Relaxed structures: Aea2 Si2CN4(100) on Fm-3m NaBr(110)

3 cells of Si2CN4(100) on 4 of NaBr(110), with [01-1] along [1-1-2]; the film is strained by −0.5% and −2.4% in the plane and +1.4% along its normal. The learned potential PET-MAD placed the film on the substrate, for up to three pairs of terminations. DFT then relaxed up to 6 Å on each side of the interface, with the rest of the substrate held and the rest of the film rigid, and the same atoms of each slab alone.

The interface (36 Br, 21 C, 84 N, 36 Na and 42 Si atoms), relaxed in r2SCAN+rVV10:
219
Lattice="4.165 5.8901 0 -12.4949 5.8901 0 0 0 50.4" pbc="T T F"
Br -4.158 2.943 6.948
Br 0.007 2.943 6.948
Br -8.323 8.834 6.948
Br -4.158 8.834 6.948
Na -8.334 5.89 7.177
Na -4.169 5.89 7.177
Na -0.004 5.89 7.177
Na 4.161 5.89 7.177
Na -6.24 2.946 8.98
Na -2.075 2.946 8.98
Na -10.405 8.836 8.98
Na -6.24 8.836 8.98
Br -10.414 5.889 9.109
Br -6.249 5.889 9.109
Br -2.084 5.889 9.109
Br 2.081 5.889 9.109
Br -4.164 2.944 11.141
Br 0.001 2.944 11.141
Br -8.329 8.834 11.141
Br -4.164 8.834 11.141
Na -8.333 5.889 11.192
Na -4.168 5.889 11.192
Na -0.003 5.889 11.192
Na 4.162 5.889 11.192
Na -6.247 2.945 13.245
Na -2.083 2.945 13.245
Na 2.083 2.945 13.245
Br -10.412 5.89 13.245
Br -6.247 5.89 13.245
Br -2.083 5.89 13.245
Br 2.083 5.89 13.245
Na -6.247 8.835 13.245
Na 0 0 15.327
Br -4.165 2.945 15.327
Br 0 2.945 15.327
Na -8.33 5.89 15.327
Na -4.165 5.89 15.327
Na 0 5.89 15.327
Br -8.33 8.835 15.327
Br -4.165 8.835 15.327
Na -6.247 2.945 17.41
Na -2.083 2.945 17.41
Na 2.083 2.945 17.41
Br -10.412 5.89 17.41
Br -6.247 5.89 17.41
Br -2.083 5.89 17.41
Br 2.083 5.89 17.41
Na -6.247 8.835 17.41
Br -0.011 2.957 19.342
Na -12.433 5.892 19.46
Na -0.092 5.907 19.495
Br -8.264 8.798 19.523
Br -4.154 8.827 19.471
Br -4.238 2.974 19.573
Na -8.285 5.851 19.602
Na -4.187 5.913 19.627
Na 2.045 2.948 21.342
Br 2.077 5.86 21.324
Na -2.011 2.95 21.397
Br -10.415 5.954 21.636
Na -6.217 8.897 21.592
Na -2.182 8.804 21.698
Br -2.116 5.844 21.764
Br -6.201 5.92 21.899
Br 0.067 2.891 23.242
Br -4.288 9.028 23.511
Na -0.483 0.39 23.633
Br -3.73 2.197 23.72
Na 0.588 5.377 23.836
Br -8.733 9.355 23.817
Na -8.446 5.992 23.875
Na -3.997 5.64 24.052
N 2.311 5.675 25.656
Si -9.045 10.41 25.922
Si -3.396 2.785 25.995
N -4.366 4.109 25.974
N -9.648 6.506 26.047
N -7.224 7.814 25.971
N -1.725 2.989 26.122
C -10.676 5.856 26.137
C -0.977 3.94 26.187
N -0.203 4.857 26.182
N -7.482 11.045 26.154
N -4.44 7.017 26.272
C -3.576 7.892 26.302
N -2.667 8.65 26.293
Si -6.071 6.823 26.464
Si 1.102 5.793 26.807
Si -5.694 3.896 26.921
Si -8.635 7.642 26.865
N 0.39 7.356 27.045
N -9.387 9.181 27.063
N -6.536 5.373 27.188
N 1.541 5.207 28.403
N -5.375 3.248 28.494
Si 2.19 3.619 28.5
N -8.331 7.057 28.493
Si -0.54 7.566 28.504
N 0.971 2.446 28.556
N -8.695 4.258 28.572
Si -7.57 5.518 28.582
N -1.753 6.373 28.559
C 0.054 1.811 29.017
C -2.703 5.789 29.023
C -5.507 9.555 28.968
N -6.445 8.891 29.318
N -0.831 1.129 29.458
N -3.633 5.169 29.474
Si 1.822 6.294 29.718
Si -7.96 8.216 29.714
Si -5.1 4.364 29.753
N -6.455 5.426 29.888
N 0.519 7.402 29.859
N -9.229 9.366 29.852
N -5.01 3.514 31.244
N 1.932 5.478 31.244
N -7.786 7.441 31.244
Si -3.767 2.341 31.375
Si -6.544 6.267 31.375
Si -9.32 10.194 31.375
N -2.194 2.845 31.713
N -4.971 6.772 31.713
N -7.748 10.699 31.713
C -1.377 3.707 31.908
C -11.095 5.67 31.908
C -4.154 7.634 31.908
N -0.536 4.534 32.092
N -10.254 6.497 32.092
N -3.313 8.461 32.092
Si -6.21 3.592 32.476
Si 0.732 5.555 32.476
Si -8.986 7.518 32.476
N -6.88 5.153 32.637
N 0.062 7.116 32.637
N -9.656 9.079 32.637
N -5.498 3.186 33.977
N 1.443 5.149 33.977
N -8.275 7.113 33.977
Si 2.129 3.595 34.139
Si -7.59 5.559 34.139
Si -0.648 7.522 34.139
N 0.865 2.569 34.519
N -8.854 4.533 34.519
N -1.912 6.496 34.519
C 0.021 1.75 34.704
C -2.756 5.676 34.704
C -5.533 9.603 34.704
N -0.797 0.89 34.898
N -3.573 4.817 34.898
N -6.35 8.744 34.898
Si -5.143 4.301 35.233
Si 1.798 6.264 35.233
Si -7.92 8.228 35.233
N -6.389 5.466 35.373
N 0.552 7.429 35.373
N -9.166 9.393 35.373
N -5.01 3.514 36.767
N 1.932 5.478 36.767
N -7.786 7.441 36.767
Si -3.767 2.341 36.898
Si -6.544 6.267 36.898
Si -9.32 10.194 36.898
N -2.194 2.845 37.237
N -4.971 6.772 37.237
N -7.748 10.699 37.237
C -1.377 3.707 37.431
C -11.095 5.67 37.431
C -4.154 7.634 37.431
N -0.536 4.534 37.615
N -10.254 6.497 37.615
N -3.313 8.461 37.615
Si -6.21 3.592 37.999
Si 0.732 5.555 37.999
Si -8.986 7.518 37.999
N -6.88 5.153 38.16
N 0.062 7.116 38.16
N -9.656 9.079 38.16
N -5.489 3.184 39.502
N 1.453 5.147 39.502
N -8.266 7.11 39.502
Si 2.074 3.554 39.652
Si -7.644 5.517 39.652
Si -0.703 7.481 39.652
N 0.821 2.43 39.941
N -8.897 4.394 39.941
N -1.956 6.357 39.941
C -0.073 1.75 40.364
C -2.85 5.676 40.364
C -5.627 9.603 40.364
N -0.93 1.023 40.808
Si -5.25 4.251 40.842
N -3.707 4.95 40.808
Si 1.692 6.214 40.842
Si -8.027 8.178 40.842
N -6.483 8.877 40.808
N -6.498 5.425 40.934
N 0.443 7.389 40.934
N -9.275 9.352 40.934
N -5.399 3.229 42.25
N 1.543 5.192 42.25
N -8.175 7.155 42.25
Si -4.22 2.003 42.551
Si 2.721 3.966 42.551
Si -6.997 5.93 42.551
Si -6.905 3.284 43.024
Si 0.037 5.248 43.024
Si -9.682 7.211 43.024
N -0.679 3.752 43.132
N -10.397 5.715 43.132
N -3.455 7.678 43.132
C -1.814 3.305 43.193
C -4.59 7.232 43.193
C -7.367 11.159 43.193
N -2.875 2.78 43.275
N -5.651 6.707 43.275
N -8.428 10.634 43.275
N -7.571 4.672 43.47
N -0.629 6.635 43.47
N -10.348 8.599 43.47

The strained slab of Aea2 Si2CN4(100) alone (21 C, 84 N and 42 Si atoms), relaxed in r2SCAN+rVV10:
147
Lattice="4.165 5.8901 0 -12.4949 5.8901 0 0 0 30.72" pbc="T T F"
N -4.389 3.952 6.583
N 2.551 5.915 6.583
N -7.165 7.88 6.584
N -1.655 3.045 6.779
C -0.841 3.955 6.79
N 0.009 4.79 6.767
C -10.558 5.921 6.794
N -9.707 6.754 6.767
N -4.431 6.973 6.784
C -3.617 7.884 6.793
N -2.766 8.718 6.767
N -7.208 10.901 6.786
Si -3.287 2.862 6.981
Si -6.063 6.79 6.984
Si -8.841 10.717 6.984
Si -5.76 3.834 7.51
Si 1.18 5.797 7.51
Si -8.537 7.761 7.51
N -6.501 5.371 7.803
N 0.44 7.334 7.803
N -9.278 9.298 7.804
N -5.46 3.194 9.126
N 1.481 5.157 9.126
N -8.237 7.121 9.126
N 1.014 2.371 9.197
Si 2.186 3.595 9.2
N -8.704 4.335 9.197
Si -7.532 5.559 9.2
N -1.763 6.299 9.197
Si -0.59 7.523 9.2
C 0.057 1.781 9.643
C -2.72 5.708 9.643
C -5.496 9.635 9.643
N -0.87 1.138 10.062
N -3.646 5.066 10.062
N -6.423 8.993 10.062
Si -5.142 4.318 10.388
Si 1.799 6.281 10.388
Si -7.919 8.245 10.388
N -6.453 5.424 10.541
N 0.488 7.387 10.541
N -9.23 9.35 10.541
N -5.008 3.512 11.909
N 1.934 5.476 11.909
N -7.784 7.439 11.909
Si -3.765 2.338 12.04
Si -6.542 6.265 12.04
Si -9.318 10.192 12.04
N -2.193 2.843 12.379
N -4.969 6.77 12.379
N -7.746 10.697 12.379
C -1.375 3.705 12.573
C -11.093 5.668 12.573
C -4.152 7.632 12.573
N -0.534 4.532 12.757
N -10.252 6.495 12.757
N -3.311 8.459 12.757
Si -6.208 3.59 13.142
Si 0.734 5.553 13.142
Si -8.985 7.516 13.142
N -6.878 5.151 13.302
N 0.064 7.114 13.302
N -9.655 9.077 13.302
N -5.496 3.184 14.642
N 1.445 5.147 14.642
N -8.273 7.111 14.642
Si 2.13 3.593 14.804
Si -7.588 5.557 14.804
Si -0.646 7.52 14.804
N 0.867 2.567 15.184
N -8.852 4.531 15.184
N -1.91 6.494 15.184
C 0.022 1.748 15.369
C -2.754 5.674 15.369
C -5.531 9.601 15.369
N -0.795 0.888 15.563
N -3.572 4.815 15.563
N -6.348 8.742 15.563
Si -5.141 4.299 15.898
Si 1.8 6.262 15.898
Si -7.918 8.226 15.898
N -6.388 5.464 16.038
N 0.554 7.427 16.038
N -9.164 9.391 16.038
N -5.008 3.512 17.432
N 1.934 5.476 17.432
N -7.784 7.439 17.432
Si -3.765 2.338 17.563
Si -6.542 6.265 17.563
Si -9.318 10.192 17.563
N -2.193 2.843 17.902
N -4.969 6.77 17.902
N -7.746 10.697 17.902
C -1.375 3.705 18.096
C -11.093 5.668 18.096
C -4.152 7.632 18.096
N -0.534 4.532 18.28
N -10.252 6.495 18.28
N -3.311 8.459 18.28
Si -6.208 3.59 18.665
Si 0.734 5.553 18.665
Si -8.985 7.516 18.665
N -6.878 5.151 18.826
N 0.064 7.114 18.826
N -9.655 9.077 18.826
N -5.487 3.182 20.167
N 1.455 5.145 20.167
N -8.264 7.108 20.167
Si 2.076 3.552 20.317
Si -7.643 5.515 20.317
Si -0.701 7.479 20.317
N 0.823 2.428 20.606
N -8.896 4.392 20.606
N -1.954 6.355 20.606
C -0.072 1.748 21.029
C -2.848 5.674 21.029
C -5.625 9.601 21.029
N -0.928 1.021 21.473
Si -5.248 4.249 21.507
N -3.705 4.948 21.473
Si 1.694 6.212 21.507
Si -8.025 8.176 21.507
N -6.482 8.875 21.473
N -6.497 5.423 21.599
N 0.445 7.387 21.599
N -9.273 9.35 21.599
N -5.397 3.227 22.915
N 1.545 5.19 22.915
N -8.174 7.153 22.915
Si -4.218 2.001 23.216
Si 2.723 3.964 23.216
Si -6.995 5.928 23.216
Si -6.903 3.282 23.689
Si 0.038 5.246 23.689
Si -9.68 7.209 23.689
N -0.677 3.75 23.797
N -10.395 5.713 23.797
N -3.454 7.676 23.797
N -2.873 2.778 23.94
C -1.812 3.303 23.859
N -5.649 6.705 23.94
C -4.589 7.23 23.859
N -8.426 10.632 23.94
C -7.365 11.157 23.859
N -7.569 4.67 24.135
N -0.628 6.633 24.135
N -10.346 8.597 24.135
